Relaxed structures: amorphous H45Si40B15 at 2.130 g/cm³

A learned potential made each cell by melting and quenching, and DFT then relaxed it at 0 K.

A cell of the glass, at a fixed density (B22H66Si59), relaxed in r2SCAN+rVV10:
147
Lattice="11.5206 0 0 0 11.5206 0 0 0 11.5206" pbc="T T T"
H 11.404 3.267 0.005
Si 4.673 3.889 0.094
H 10.318 5.688 0.209
H 5.566 6.542 0.181
Si 10.01 1.316 0.29
Si 7.983 7.837 0.299
H 5.191 8.487 0.335
H 9.199 0.068 0.467
B 6.655 6.297 0.593
Si 8.328 2.882 0.769
H 7.552 9.102 0.954
H 5.248 10.796 1.107
H 6.919 0.183 1.242
B 2.886 7.124 1.16
Si 11.213 9.261 1.171
Si 0.886 5.019 1.649
H 4.011 7.095 1.563
Si 2.126 1.238 1.723
Si 9.385 6.733 1.73
Si 1.913 8.737 1.748
Si 7.379 1.229 2.164
Si 11.421 1.187 2.16
Si 8.765 4.513 2.28
B 1.751 6.683 2.34
H 5.417 8.231 2.324
Si 2.4 3.414 2.406
Si 4.623 3.829 2.397
Si 6.998 5.876 2.505
Si 11.397 7.389 2.62
H 6.422 10.328 2.695
H 4.085 10.462 2.717
Si 10.805 10.66 2.928
Si 3.699 0.315 3.105
H 2.207 9.34 3.081
Si 5.429 1.858 3.24
Si 10.745 4.495 3.292
Si 6.149 9.033 3.329
H 2.222 6.484 3.419
Si 8.126 7.791 3.488
Si 8.772 0.011 3.585
H 4.244 6.721 3.74
Si 5.19 5.597 3.812
Si 11.304 2.438 4.071
H 4.148 8.936 4.333
H 8.017 10.483 4.293
Si 1.887 3.23 4.67
Si 11.345 6.22 4.718
H 6.109 11.34 4.683
H 8.126 5.612 4.813
Si 0.64 10.582 4.837
H 7.985 3.566 4.993
Si 9.831 8.133 4.985
B 5.151 9.028 5.046
H 1.453 7.674 5.135
Si 2.681 0.106 5.153
Si 9.59 1.41 5.22
H 2.863 6.223 5.223
B 8.17 6.729 5.275
Si 5.339 2.316 5.483
H 5.415 7.975 5.536
Si 1.754 5.345 5.591
B 5.862 10.59 5.593
H 7.203 7.142 5.812
B 8.534 2.982 5.888
Si 5.326 4.567 5.88
H 3.85 4.686 6.128
Si 1.455 8.8 6.096
Si 3.612 9.739 6.116
Si 3.148 2.095 6.26
H 11.48 3.484 6.34
Si 7.24 1.503 6.449
Si 9.707 6.139 6.41
H 5.241 11.276 6.385
Si 10.7 11.364 6.401
H 7.083 4.711 6.535
H 4.092 7.025 6.527
Si 10.098 3.894 6.69
Si 7.451 10.113 6.714
H 6.691 8.567 6.933
H 7.889 3.021 6.955
Si 9.648 9.447 6.969
H 1.618 5.22 7.066
H 6.52 6.362 7.311
B 6.424 5.182 7.452
H 1.103 1.846 7.553
H 10.192 6.812 7.623
B 3.944 6.984 7.714
H 3.742 0.814 7.94
H 0.941 7.189 7.946
B 0.631 8.351 7.902
B 7.78 0.443 7.992
Si 0.537 0.571 8.036
H 1.776 11.148 7.971
H 5.861 2.361 8.121
H 2.857 7.279 8.099
B 7.024 8.723 8.108
Si 3.681 10.862 8.187
H 8.884 0.743 8.339
Si 2.957 3.397 8.332
Si 4.459 5.184 8.267
H 7.947 7.979 8.274
H 1.682 9.003 8.29
H 5.416 11.123 8.331
B 10.577 8.701 8.601
Si 5.36 7.902 8.749
B 6.655 1.741 8.792
B 7.492 10.281 8.832
Si 9.674 3.763 8.888
B 6.38 0.064 8.959
Si 7.649 4.911 9.005
H 0.259 5.893 9.02
H 10.069 7.706 9.062
H 7.508 2.392 9.311
H 8.226 6.265 9.26
H 8.584 10.192 9.29
H 0.721 2.546 9.477
B 1.19 3.641 9.475
H 4.673 8.996 9.521
H 9.815 2.499 9.629
B 0.017 4.942 9.689
H 4.929 5.083 9.682
H 10.246 4.921 9.802
H 5.982 7.042 9.796
Si 1.546 8.665 9.897
H 2.306 5.692 10.039
Si 3.748 2.245 10.205
Si 0.019 0.441 10.272
H 4.624 0.822 10.311
B 5.875 0.972 10.289
H 4.142 7.109 10.32
Si 3.069 10.332 10.344
H 8.417 8.13 10.44
H 6.161 9.688 10.415
Si 11.051 9.666 10.361
B 6.647 10.834 10.426
Si 2.752 6.91 10.742
H 1.759 3.728 10.778
Si 2.167 0.781 11.043
B 0.579 4.154 11.121
Si 6.864 4.303 11.092
H 6.295 1.558 11.225
H 7.534 10.962 11.194
B 11.461 5.729 11.327
H 7.483 5.924 11.251
H 0.412 6.82 11.286
H 3.754 5.034 11.434
Si 4.942 9.887 11.516

A cell of the glass, at a fixed density (B22H66Si58), relaxed in r2SCAN+rVV10:
146
Lattice="11.4654 0 0 0 11.4654 0 0 0 11.4654" pbc="T T T"
H 3.887 0.959 0.022
H 10.061 9.035 0.105
H 7.616 9.706 0.118
B 2.408 10.459 0.142
B 11.384 0.485 0.17
B 2.837 0.631 0.437
Si 1.307 1.939 0.412
Si 7.18 2.448 0.434
Si 8.618 6.427 0.436
Si 2.718 7.41 0.514
H 9.075 10.95 0.501
H 5.294 10.401 0.628
B 8.188 0.575 0.882
H 9.15 1.302 0.92
Si 5.031 2.633 1.129
H 6.694 8.404 1.105
Si 9.859 8.134 1.243
Si 1.575 5.686 1.46
B 1.448 9.907 1.477
B 11.436 10.792 1.542
Si 5.71 9.406 1.613
H 4.971 1.302 1.791
B 2.78 10.991 1.771
Si 5.171 6.11 1.877
H 1.426 8.792 1.854
H 7.733 0.347 1.972
Si 10.463 3.572 1.98
H 10.429 10.321 1.961
B 2.172 1.142 2.078
Si 11.436 1.239 2.236
Si 8.162 3.473 2.226
Si 7.37 5.653 2.19
Si 3.991 8.062 2.323
H 3.794 10.714 2.317
Si 0.075 7.129 2.443
Si 4.441 4.126 2.72
B 1.315 11.165 2.663
H 2.801 1.853 2.789
Si 8.809 8.847 3.14
Si 2.406 4.824 3.385
Si 10.335 5.432 3.391
Si 6.899 10.057 3.453
H 1.297 10.929 3.826
Si 8.433 6.708 3.912
H 1.611 8.757 4.037
H 3.847 0.105 4.064
H 0.938 2.058 4.105
B 0.649 8.026 4.133
Si 10.148 0.702 4.183
Si 7.573 2.789 4.317
H 2.784 5.925 4.308
Si 7.831 0.49 4.46
Si 3.544 8.57 4.497
Si 10.575 9.208 4.52
Si 5.717 4.063 4.604
H 3.936 1.885 4.669
H 10.244 2.079 4.804
Si 1.407 3.308 4.758
Si 5.881 8.474 4.819
H 0.775 7.158 4.952
Si 3.562 10.709 5.22
Si 10.901 4.335 5.301
H 3.161 7.531 5.448
Si 5.828 6.189 5.48
B 10.844 10.855 5.568
Si 3.275 2.539 5.828
H 7.806 0.167 5.903
H 9.953 8.436 5.927
H 0.515 10.919 5.903
Si 8.799 3.843 6.041
H 2.267 11.322 5.957
H 10.101 0.174 6.119
Si 8.003 6.01 6.067
H 5.823 0.845 6.183
H 8.627 9.853 6.166
H 11.116 5.691 6.332
H 2.057 6.844 6.345
B 9.783 9.636 6.35
H 11.452 1.887 6.415
H 1.862 4.914 6.445
Si 5.03 3.632 6.782
Si 5.189 11.131 6.802
H 0.25 8.112 6.903
Si 6.261 9.121 6.934
H 8.622 6.944 7.035
H 2.048 9.131 7.008
B 2.233 5.86 7.073
Si 2.234 1.122 7.252
Si 0.465 6.717 7.252
H 8.824 1.196 7.365
Si 4.192 5.797 7.368
B 0.302 1.672 7.548
Si 8.013 2.398 7.63
H 7.541 8.896 7.629
H 7.245 5.032 7.722
H 2.023 3.559 7.786
H 10.511 3.74 8.039
H 11.456 0.633 8.06
B 6.097 2.534 8.075
H 10.388 6.577 8.143
Si 4.707 7.963 8.12
Si 10.358 9.724 8.24
H 5.558 1.487 8.267
Si 2.78 9.194 8.301
B 1.383 2.735 8.386
H 0.313 10.069 8.447
H 7.675 10.981 8.413
Si 3.675 11.31 8.491
B 11.164 2.901 8.626
B 1.558 6.047 8.729
H 0.868 7.073 8.925
H 8.73 2.675 9.108
H 6.109 3.075 9.152
Si 7.1 5.282 9.177
Si 9.986 7.705 9.212
H 1.991 2.227 9.274
H 9.403 0.865 9.379
H 1.878 8.799 9.39
Si 8.791 10.993 9.398
Si 0.708 4.429 9.476
H 2.444 6.382 9.462
H 1.539 0.327 9.609
H 10.705 2.457 9.639
Si 4.853 5.173 9.583
H 3.833 2.267 9.719
H 4.152 0.249 9.814
Si 7.845 7.285 9.911
H 7.14 1.151 9.983
Si 5.849 8.39 10.06
H 10.853 5.158 10.189
H 5.798 9.861 10.182
Si 8.259 3.659 10.263
H 10.912 7.275 10.291
Si 3.958 3.375 10.676
H 0.169 9.578 10.714
B 1.509 0.24 10.788
B 7.005 0.592 11.039
H 10.447 0.764 10.989
H 3.181 9.779 11.007
H 1.686 8.011 11.113
H 5.862 0.307 11.233
Si 4.707 6.759 11.169
B 8.114 10.713 11.21
Si 1.843 4.05 11.365
Si 9.984 4.606 11.417
B 0.65 10.363 11.457

A cell of the glass, at a fixed density (B22H66Si59), relaxed in r2SCAN+rVV10:
147
Lattice="11.5206 0 0 0 11.5206 0 0 0 11.5206" pbc="T T T"
B 1.539 4.207 0.13
H 8.443 4.661 0.126
Si 1.326 6.665 0.082
Si 8.244 9.702 0.25
Si 9.196 1.542 0.499
Si 10.147 10.929 0.455
Si 7.05 2.641 0.629
H 3.751 5.341 0.702
Si 10.623 6.71 0.672
H 1.826 11.486 0.679
Si 2.004 8.799 0.775
H 5.112 10.521 0.933
H 4.013 1.247 0.966
H 10.233 5.33 1.01
B 2.65 5.115 1.069
Si 5.328 7.579 1.424
Si 5.318 1.421 1.643
H 2.133 6.148 1.566
B 1.819 3.628 1.689
Si 0.287 10.011 1.769
H 2.586 2.732 1.917
H 5.457 4.329 1.866
Si 6.954 9.156 2.049
H 2.83 0.385 2.169
H 0.541 1.62 2.218
B 8.356 2.276 2.177
H 8.97 5.128 2.182
H 9.356 2.917 2.401
Si 10.652 8.153 2.442
H 8.459 1.101 2.457
Si 5.916 5.615 2.487
Si 3.402 8.229 2.502
H 0.309 5.345 2.613
H 9.812 0.105 2.717
H 11.224 3.469 2.691
B 0.583 4.219 2.977
Si 6.002 11.049 2.965
Si 2.5 4.844 3.103
Si 8.099 5.764 3.178
Si 8.539 8.033 3.324
B 0.449 1.277 3.353
Si 4.956 2.762 3.475
H 3.794 4.003 3.528
B 0.531 11.033 3.508
Si 2.472 11.511 3.547
B 10.513 0.342 3.638
H 5.095 5.679 3.729
H 10.681 1.584 3.841
Si 4.125 9.939 3.804
Si 7.259 2.543 3.861
Si 2.344 6.918 4.096
H 10.195 9.573 4.123
H 0.948 1.964 4.203
H 10.531 6.002 4.302
Si 11.508 7.142 4.286
H 6.171 7.245 4.607
B 10.838 10.452 4.576
H 8.654 8.433 4.744
Si 7.174 0.38 4.804
Si 3.676 1.441 4.817
H 1.465 9.178 4.922
Si 0.47 4.319 5.035
Si 8.074 4.351 4.957
B 0.915 10.219 5.157
H 4.654 4.496 5.368
H 6.962 9.772 5.408
Si 9.422 0.051 5.466
H 0.717 5.695 5.626
B 6.144 7.482 5.778
Si 4.651 8.934 5.831
H 1.543 10.964 5.847
H 6.025 3.034 5.927
H 7.064 4.826 5.921
H 7.333 8.005 6.018
Si 9.973 3.757 6.066
Si 5.298 0.525 6.177
Si 3.316 7.081 6.19
B 6.661 9.05 6.326
B 10.864 10.189 6.258
H 8.357 6.65 6.361
Si 11.266 8.092 6.373
H 10.017 9.29 6.41
H 6.054 6.578 6.542
H 0.201 1.385 6.699
Si 1.928 3.909 6.747
Si 4.037 4.911 6.656
Si 2.642 1.8 6.797
Si 10.252 1.647 6.85
B 6.224 2.364 6.881
H 7.354 2.054 7.151
H 2.146 0.522 7.315
H 11.208 10.693 7.277
H 10.954 6.022 7.497
B 8.613 6.458 7.51
Si 4.241 10.409 7.534
H 8.434 10.89 7.478
Si 1.679 7.92 7.594
B 10.301 7.011 7.68
H 1.049 4.435 7.806
B 5.082 1.714 7.871
H 3.836 1.998 7.889
Si 9.015 4.597 7.985
Si 7.62 9.727 7.962
H 7.695 6.856 8.246
H 4.997 7.928 8.207
Si 5.36 3.765 8.283
H 1.392 6.788 8.507
H 5.313 10.26 8.533
H 1.14 0.509 8.735
Si 9.024 8.044 8.733
H 5.418 1.049 8.786
H 10.72 7.3 8.821
Si 2.341 9.771 8.78
H 3.48 0.47 8.99
H 5.939 5.889 8.953
H 3.54 6.124 8.954
Si 9.809 1.108 9.065
Si 4.815 6.833 9.189
H 10.248 9.476 9.199
H 0.357 5.123 9.316
Si 7.401 3.652 9.355
H 1.673 2.799 9.515
H 2.092 4.665 9.452
Si 10.514 4.687 9.632
B 1.263 11.229 9.645
Si 10.882 10.748 9.817
Si 7.688 1.342 10.004
Si 7.026 10.63 10.038
B 2.301 3.719 10.138
Si 4.176 3.115 10.226
H 1.818 6.496 10.229
Si 3.658 0.861 10.425
H 9.915 5.747 10.46
H 6.042 7.757 10.516
Si 10.567 2.672 10.616
Si 3.536 8.929 10.588
H 4.752 6.293 10.966
B 4.949 7.51 11.007
Si 8.879 7.655 10.999
Si 4.963 10.636 10.974
B 1.852 0.47 11.115
Si 1.195 2.294 11.156
B 7.351 4.384 11.226
H 7.778 6.701 11.271
H 4.872 3.707 11.393
H 6.498 5.204 11.436
H 0.449 4.695 11.514

A cell of the glass, at a fixed density (B22H66Si59), relaxed in r2SCAN+rVV10:
147
Lattice="11.5206 0 0 0 11.5206 0 0 0 11.5206" pbc="T T T"
H 2.593 1.758 0.147
B 2.838 3.01 0.088
Si 9.222 4.941 0.092
H 5.013 1.183 0.227
H 1.269 6.427 0.158
B 9.194 2.831 0.299
Si 3.794 6.973 0.32
Si 6.82 8.965 0.265
Si 9.079 9.077 0.278
Si 10.285 7.083 0.429
Si 0.579 8.738 0.543
Si 3.511 10.535 0.487
Si 7.179 3.169 0.581
Si 0.995 1.371 0.708
H 4.548 4.762 0.735
Si 11.141 3.336 0.821
Si 6.025 6.944 0.839
H 2.962 0.253 1.112
B 4.072 3.749 1.132
Si 10.099 10.952 1.287
H 1.847 4.914 1.385
B 2.433 3.882 1.516
Si 6.752 0.714 1.554
H 4.885 3.01 1.591
Si 5.529 10.274 1.629
Si 8.976 1.398 1.694
H 8.832 5.136 1.912
Si 2.363 9.079 1.868
H 6.929 3.365 2.031
H 4.165 1.123 2.104
H 1.881 3.006 2.143
Si 3.475 7.186 2.588
Si 11.071 7.535 2.571
Si 0.507 0.809 2.926
H 1.656 9.896 2.901
H 6.661 1.38 3.021
Si 6.757 6.413 2.995
Si 11.246 3.968 3.076
B 8.333 5.26 3.07
Si 3.516 3.84 3.25
Si 10.408 9.656 3.195
Si 4.73 8.969 3.425
H 7.645 9.773 3.365
Si 3.926 1.614 3.477
H 8.095 4.144 3.475
Si 10.151 2.026 3.589
Si 1.521 6.914 3.699
H 8.767 11.444 3.746
Si 10.056 5.813 3.768
B 8.519 10.292 4.007
Si 5.143 5.19 4.119
Si 1.609 4.636 4.227
H 0.191 10.335 4.172
Si 2.208 0.522 4.447
Si 5.971 1.308 4.466
Si 6.045 7.729 4.865
Si 3.386 10.141 4.904
H 9.202 8.109 4.954
B 9.547 9.244 4.96
H 11.321 0.488 5.176
B 11.265 9.685 5.165
Si 6.178 3.451 5.328
H 7.742 6.711 5.422
B 4.669 6.428 5.602
H 3.534 6.844 5.592
Si 0.911 8.143 5.552
H 2.495 9.105 5.727
Si 5.399 10.989 5.711
H 8.362 0.085 5.848
Si 9.834 1.958 5.841
B 8.491 10.286 5.8
Si 10.925 6.383 5.919
B 11.228 11.26 6.099
Si 8.332 3.736 6.3
Si 6.89 9.344 6.335
Si 2.338 1.695 6.422
Si 0.95 4.764 6.403
Si 8.689 6.064 6.392
B 10.097 10.022 6.409
B 9.44 0.114 6.635
Si 4.39 2.847 6.744
H 5 5.965 6.654
H 4.342 8.797 6.706
Si 0.272 2.649 6.853
H 0.541 11.407 6.928
H 10.328 9.34 7.346
H 2.55 0.703 7.508
Si 5.417 0.935 7.485
H 2.498 7.378 7.498
H 6.305 5.172 7.74
H 9.107 0.346 7.806
H 6.878 1.06 7.779
H 4.303 3.875 7.802
H 2.111 10.319 7.765
H 9.92 4.128 7.88
B 4.195 8.888 7.889
H 0.155 7.274 8.188
B 8.901 3.599 8.34
Si 2.134 4.979 8.36
H 5.231 6.562 8.364
Si 7.056 4.126 8.461
H 3.483 5.52 8.538
Si 8.646 6.978 8.521
B 3.001 7.923 8.461
H 9.532 8.15 8.523
Si 6.161 9.025 8.537
B 2.872 9.785 8.497
H 8.214 9.962 8.63
H 0.379 11.164 8.676
H 9.028 2.491 8.753
H 2.151 3.56 8.798
B 4.77 7.551 8.825
Si 4.702 10.779 8.846
H 6.327 2.945 8.93
Si 0.114 2.182 9.1
Si 0.354 6.183 9.181
H 7.375 7.376 9.218
H 11.513 9.255 9.156
B 11.263 10.415 9.349
Si 9.331 10.722 9.281
H 4.092 1.939 9.427
Si 9.789 5.18 9.403
H 10.533 1.299 9.501
H 2.491 7.718 9.507
H 1.395 1.645 9.604
H 6.749 5.245 9.738
H 2.373 9.79 9.741
H 11.354 3.459 9.79
H 2.583 0.29 9.927
H 4.877 7.65 10.022
H 8.637 0.22 10.12
H 4.9 4.089 10.054
B 3.165 10.775 10.073
H 6.601 9.313 10.265
H 9.155 9.324 10.292
H 1.072 8.045 10.449
H 6.616 0.929 10.534
Si 4.543 2.748 10.582
H 9.276 2.361 10.722
H 2.257 3.546 10.718
H 3.275 5.88 11.005
B 0.539 7.046 10.951
Si 7.004 5.272 11.25
Si 0.227 10.912 11.205
H 3.404 8.275 11.255
B 6.087 1.627 11.362
H 0.184 4.375 11.443

A cell of the glass, at a fixed density (B22H66Si58), relaxed in r2SCAN+rVV10:
146
Lattice="11.4654 0 0 0 11.4654 0 0 0 11.4654" pbc="T T T"
H 7.415 5.72 0.068
Si 5.356 10.274 0.075
H 7.037 1.07 0.34
H 0.246 2.712 0.262
Si 3.92 4.859 0.293
H 1.882 6.975 0.617
Si 3.071 1.452 0.737
Si 7.281 3.187 0.885
H 9.575 8.338 0.854
H 8.178 10.679 0.962
Si 6.046 8.303 1.083
H 7.914 4.416 1.445
H 8.735 6.3 1.526
Si 4.745 6.505 1.675
Si 10.674 10.865 1.777
H 0.916 3.469 1.85
H 1.668 5.332 1.86
Si 10.124 5.92 1.899
H 2.846 8.473 1.902
Si 5.439 0.184 2.036
Si 3.714 3.301 2
H 9.138 0.356 2.069
Si 9.881 1.745 2.129
H 6.802 5.788 2.099
Si 1.645 9.592 2.063
Si 9.66 8.728 2.285
H 0.715 1.681 2.436
Si 3.178 11.302 2.405
B 1.456 4.325 2.477
Si 5.914 2.474 2.59
H 10.069 4.616 2.571
H 0.353 6.998 2.579
B 0.093 0.763 2.935
Si 7.403 8.597 2.899
Si 3.129 7.365 3.01
B 6.259 5.549 3.14
H 5.024 5.663 3.203
B 10.822 7.352 3.176
H 0.443 4.876 3.328
H 1.867 6.723 3.333
Si 6.877 10.704 3.519
B 2.801 4.149 3.576
H 3.354 5.227 3.637
H 8.461 5.295 3.862
Si 0.673 8.7 4.043
Si 1.811 0.723 4.066
Si 8.996 2.624 4.101
B 1.13 4.21 4.144
H 3.713 8.166 4.121
H 9.781 3.87 4.171
H 2.235 2.089 4.267
B 6.199 4.04 4.266
B 7.025 2.499 4.372
H 0.553 3.196 4.404
H 3.24 3.419 4.41
B 7.388 5.273 4.383
H 11.3 9.851 4.478
Si 6.756 7.202 4.619
Si 10.585 1.056 4.718
H 5.11 4.097 4.73
H 4.492 9.704 4.677
Si 8.705 11.23 4.729
H 9.266 9.706 4.81
H 6.574 1.619 5.046
Si 10.608 6.854 5.121
H 3.941 5.803 5.215
H 1.849 10.126 5.189
Si 5.497 10.575 5.33
H 4.868 0.431 5.499
B 7.341 3.908 5.518
H 8.512 3.933 5.786
Si 1.494 5.149 5.815
Si 4.779 6.856 5.813
B 1.95 11.165 5.797
Si 1.311 7.429 5.942
H 3.06 0.07 6.02
H 3.372 2.116 5.989
Si 9.736 8.731 6.047
H 8.155 11.425 6.08
B 0.692 0.885 6.153
H 3.385 9.51 6.214
H 1.036 2.005 6.393
H 6.696 3.777 6.506
H 5.23 2.177 6.56
H 2.496 4.438 6.617
Si 7.753 7.903 6.644
H 4.175 3.844 6.721
H 5.62 5.767 6.651
B 4.05 2.665 6.797
B 10.702 0.362 6.859
Si 10.942 5.316 6.887
H 9.749 10.885 6.862
H 8.874 5.496 6.988
Si 3.612 8.38 7.11
H 8.261 1.794 7.156
Si 6.483 9.748 7.298
B 10.575 9.998 7.294
Si 0.907 10.734 7.419
H 3.666 5.706 7.596
B 8.27 6.288 7.667
H 7.428 10.79 7.796
H 5.575 0.86 7.92
Si 9.539 1.588 7.872
B 5.215 2.002 7.87
B 1.845 7.947 7.883
Si 6.506 5.615 8.022
H 2.84 0.992 8.213
H 2.766 3.035 8.204
Si 10.75 3.487 8.31
H 1.531 9.034 8.342
B 3.486 1.961 8.444
H 10.148 9.874 8.408
Si 0.31 6.812 8.46
Si 6.359 3.437 8.674
H 8.837 6.562 8.693
H 8.299 8.869 8.726
H 1.349 11.231 8.735
B 3.602 5.762 8.799
Si 4.956 9.038 8.838
H 7.783 3.05 8.874
Si 1.431 3.079 9.244
H 3.752 4.62 9.166
B 2.235 6.771 9.175
Si 5.214 6.833 9.403
H 4.054 11.307 9.417
Si 9.226 0.584 9.972
H 8.561 4.91 10.007
Si 8.559 8.289 10.057
B 4.038 10.304 10.064
H 5.675 0.965 10.172
Si 4.463 1.806 10.312
Si 9.862 4.276 10.31
Si 1.951 5.132 10.288
Si 10.749 7.658 10.348
H 2.912 9.991 10.332
Si 5.661 3.736 10.824
Si 6.904 6.96 10.925
Si 2.406 7.77 10.901
H 8.497 9.505 10.913
Si 11.201 11.313 10.972
Si 1.111 1.697 11.06
Si 7.442 11.201 11.232
Si 0.723 9.264 11.283
Si 11.306 5.669 11.397
H 3.785 8.051 11.384
Si 9.26 2.392 11.463

A cell of the glass, at a fixed density (B22H66Si59), relaxed in r2SCAN+rVV10:
147
Lattice="11.5206 0 0 0 11.5206 0 0 0 11.5206" pbc="T T T"
Si 9.644 2.237 0.03
Si 6.972 4.61 0.037
B 0.236 8.379 0.238
Si 6.871 8.292 0.344
H 4.485 0.978 0.463
Si 7.319 2.351 0.548
H 1.589 4.971 0.465
H 0.958 2.947 0.733
H 1.043 9.137 0.681
Si 5.415 10.035 0.737
Si 11.275 0.889 0.974
H 0.143 6.144 1.022
H 2.614 0.997 1.085
H 10.653 4.167 1.137
H 8.576 10.989 1.121
B 10.386 8.447 1.248
H 6.15 5.105 1.266
H 9.227 6.08 1.383
Si 3.508 6.859 1.382
Si 3.339 9.184 1.365
B 11.444 7.152 1.618
Si 1.709 3.83 1.664
H 4.818 6.375 1.84
H 10.651 11.329 1.773
H 4.213 2.591 1.872
H 0.785 10.422 1.92
B 9.705 6.997 2.009
H 10.562 9.308 2.075
Si 8.132 8.149 2.223
H 0.604 1.444 2.314
H 9.729 2.224 2.346
H 8.198 4.436 2.268
H 2.518 6.266 2.291
B 3.239 2.895 2.507
H 7.021 6.672 2.5
H 0.696 7.43 2.505
Si 8.242 10.446 2.477
Si 6.069 11.335 2.525
Si 6.786 4.033 2.584
Si 2.194 1.168 2.747
Si 7.158 1.82 2.804
Si 1.893 10.302 2.897
H 5.513 7.918 3.032
B 9.111 1.907 3.352
B 6.534 7.392 3.356
Si 0.746 4.904 3.462
H 3.443 3.408 3.57
Si 10.284 6.201 3.741
Si 9.715 0.08 3.818
H 9.513 3.027 3.799
H 3.998 5.555 3.932
H 2.804 7.548 3.902
Si 6.327 5.574 4.183
H 1.21 1.879 4.318
Si 2.497 6.232 4.52
H 7.027 9.842 4.61
Si 5.315 10.688 4.578
H 4.117 1.683 4.651
H 4.875 9.289 4.724
H 8.864 8.25 4.846
Si 7.376 8.378 4.821
H 3.582 10.953 4.773
Si 0.843 9.745 4.903
Si 0.782 3.198 5.026
Si 8.517 5.155 5.03
B 4.559 5.522 5.073
Si 0.068 7.519 5.145
H 8.668 10.189 5.231
B 11 11.135 5.173
Si 9.132 2.92 5.404
H 2.155 0.525 5.527
H 0.01 0.618 5.532
H 5.563 2.809 5.463
H 4.328 4.416 5.498
H 4.453 7.917 5.511
B 4.832 1.866 5.603
H 2.378 3.424 5.603
B 2.759 11.048 5.74
B 9.299 11.071 5.768
B 5.971 0.494 5.852
H 2.773 8.607 6.042
Si 7.928 0.991 6.101
B 1.458 6.383 6.117
B 4.679 6.883 6.073
B 10.908 2.983 6.377
B 2.199 9.574 6.393
H 6.888 3.829 6.508
H 1.051 5.305 6.471
Si 3.556 3.089 6.697
H 3.601 7.131 6.747
Si 6.478 7.601 6.806
H 5.896 11.317 6.837
H 10.983 1.915 6.918
Si 8.427 6.394 7.018
H 1.789 7.124 6.991
Si 10.361 7.671 7.06
H 1.266 9.415 7.136
Si 9.473 9.77 7.149
Si 4.069 0.895 7.303
H 1.453 1.33 7.268
B 3.357 10.534 7.295
H 4.374 9.896 7.381
H 0.172 11.431 7.426
H 1.965 3.14 7.676
B 2.258 1.944 7.888
Si 10.701 4.242 7.915
Si 6.868 3.631 7.987
Si 4.235 6.552 8.114
H 6.796 10.579 8.116
Si 7.64 1.484 8.338
Si 7.445 9.261 8.259
H 2.784 10.786 8.329
Si 4.691 4.292 8.373
Si 11.485 6.331 8.572
H 10.007 10.286 8.564
Si 8.614 4.9 8.694
H 0.456 8.664 8.824
Si 11.198 11.345 8.808
Si 5.56 0.794 9.106
Si 2.181 6.584 9.236
Si 5.39 8.229 9.22
Si 9.672 1.34 9.462
Si 1.93 2.268 9.816
Si 11.245 3.084 9.793
H 2.376 7.972 9.769
H 10.8 6.494 9.885
H 6.829 6.37 9.956
Si 0.544 9.548 10.013
Si 4.797 10.339 10.021
H 9.852 8.8 10.094
Si 3.816 3.568 10.404
H 8.252 10.967 10.411
Si 8.246 9.466 10.486
H 5.895 4.447 10.564
B 6.054 7.03 10.606
Si 2.66 10.025 10.818
H 11.397 4.554 10.944
Si 8.976 5.46 10.91
H 9.022 6.933 10.902
H 5.066 6.424 10.951
H 0.667 7.587 10.97
Si 5.243 1.882 11.092
Si 2.88 5.503 11.19
B 10.289 9.25 11.207
H 10.159 10.44 11.318
Si 1.764 0.555 11.36
B 10.36 4.168 11.491
